Relaxed surfaces of Ca2NF (R-3m)

Miller indices refer to the conventional cell with roughly a = 3.5 Å, c = 17.5 Å. A slab's termination, or an adsorbate's site, needn't be the most stable one. Unless it was free, the lattice is the bulk crystal's, which may come from another functional.

A (0001) slab (12 Ca, 6 F and 6 N atoms), relaxed in r2SCAN:
24
Lattice="3.5193 0 0 0 6.0956 0 0 0 32.129" pbc="T T F"
F 0 0.091 7.841
Ca 1.76 5.207 9.026
Ca 0 1.936 9.177
N 0 4.054 10.296
N 1.76 1.026 10.428
Ca 1.76 3.085 11.573
Ca 0 6.068 11.632
F 0 2.047 13.227
F 1.76 5.062 13.192
Ca 1.76 1.025 14.812
Ca 0 4.057 14.816
N 0 0 16.064
N 1.76 3.048 16.064
Ca 0 2.038 17.313
Ca 1.76 5.071 17.317
F 1.76 1.034 18.937
F 0 4.049 18.902
Ca 0 0.028 20.497
Ca 1.76 3.01 20.556
N 1.76 5.07 21.701
N 0 2.041 21.833
Ca 0 4.16 22.951
Ca 1.76 0.888 23.103
F 0 6.005 24.288

A (0001) slab (6 Ca, 3 F and 3 N atoms), relaxed in r2SCAN with the first 4 atoms held:
12
Lattice="3.5193 0 0 -1.7597 3.0478 0 0 0 30.5263" pbc="T T F"
F 0 2.032 13.213
Ca 1.76 1.016 14.816
N 0 0 16.064
Ca 0 2.032 17.313
F 0 0 7.823
Ca 0 2.032 8.781
N 1.76 1.016 10.362
Ca 0 0 11.508
F 1.76 1.016 19.026
Ca 0 0 20.528
N 0 2.032 21.827
Ca 1.76 1.016 23.039

A (10-14) slab (12 Ca, 6 F and 6 N atoms), relaxed in r2SCAN:
24
Lattice="3.5193 0 0 0 7.0027 0 0 0 27.6359" pbc="T T F"
Ca 0 3.671 7.582
F 1.76 1.796 7.697
N 1.76 5.163 7.719
Ca 0 6.796 7.722
Ca 1.76 5.387 10.034
F 0 3.487 10.072
N 0 6.995 10.091
Ca 1.76 1.602 10.174
Ca 0 0.172 12.472
N 1.76 1.774 12.575
F 1.76 5.271 12.583
Ca 0 3.373 12.68
Ca 1.76 1.933 14.956
F 0 0.035 15.052
N 0 3.532 15.061
Ca 1.76 5.134 15.164
Ca 0 3.704 17.461
N 1.76 5.314 17.545
F 1.76 1.819 17.564
Ca 0 6.921 17.602
N 0 0.143 19.917
F 0 3.51 19.939
Ca 1.76 5.513 19.914
Ca 1.76 1.635 20.054

A (10-17) slab (28 Ca, 14 F and 14 N atoms), relaxed in r2SCAN:
56
Lattice="3.5193 0 0 0 18.2317 0 0 0 28.3673" pbc="T T F"
F 0 5.085 7.8
Ca 1.76 3.584 8.118
Ca 0 12.386 8.09
N 1.76 10.965 8.539
N 0 1.899 8.608
Ca 1.76 0.494 8.813
Ca 0 9.434 8.905
F 1.76 7.894 9.538
F 0 16.883 9.486
Ca 0 5.866 9.971
Ca 1.76 15.152 10.01
N 0 13.503 10.177
N 1.76 4.327 10.447
Ca 0 2.769 10.735
Ca 1.76 11.935 10.696
F 0 10.146 11.262
F 1.76 0.939 11.367
Ca 1.76 8.268 11.949
Ca 0 17.468 11.917
N 1.76 15.834 12.237
N 0 6.731 12.318
Ca 1.76 5.15 12.611
Ca 0 14.297 12.587
F 1.76 12.49 13.079
F 0 3.368 13.354
Ca 0 10.68 13.838
Ca 1.76 1.583 13.859
N 0 0 14.184
N 1.76 9.116 14.184
Ca 0 7.552 14.529
Ca 1.76 16.648 14.508
F 0 14.864 15.014
F 1.76 5.741 15.288
Ca 0 3.935 15.78
Ca 1.76 13.081 15.756
N 0 11.501 16.049
N 1.76 2.397 16.131
Ca 1.76 9.964 16.418
Ca 0 0.764 16.45
F 1.76 17.293 17
F 0 8.085 17.106
Ca 0 15.463 17.632
Ca 1.76 6.297 17.671
N 1.76 13.905 17.92
N 0 4.728 18.191
Ca 1.76 3.079 18.357
Ca 0 12.365 18.396
F 1.76 10.337 18.829
F 0 1.349 18.882
Ca 0 8.798 19.462
Ca 1.76 17.738 19.554
N 1.76 7.266 19.828
N 0 16.332 19.759
Ca 1.76 14.648 20.25
Ca 0 5.846 20.277
F 0 13.146 20.568

A (1 0 -1 10) slab (14 Ca, 7 F and 7 N atoms), relaxed in r2SCAN:
28
Lattice="3.5193 0 0 0 11.6506 0 0 0 25.1548" pbc="T T F"
Ca 0 5.95 7.589
N 1.76 4.596 8.243
F 0 10.416 8.376
Ca 0 3.166 8.836
Ca 1.76 9.017 8.961
N 0 7.327 9.48
F 1.76 1.69 9.69
Ca 1.76 5.918 10.221
Ca 0 11.524 10.43
F 0 4.207 11.078
N 1.76 9.99 11.1
Ca 0 8.547 11.641
Ca 1.76 2.508 12.014
N 0 1.02 12.577
F 1.76 6.845 12.577
Ca 1.76 11.182 13.141
Ca 0 5.143 13.513
N 1.76 3.7 14.055
F 0 9.483 14.077
Ca 0 2.166 14.725
Ca 1.76 7.772 14.934
F 1.76 0.35 15.464
N 0 6.364 15.675
Ca 1.76 4.673 16.194
Ca 0 10.524 16.318
F 0 3.275 16.779
N 1.76 9.094 16.912
Ca 0 7.74 17.566
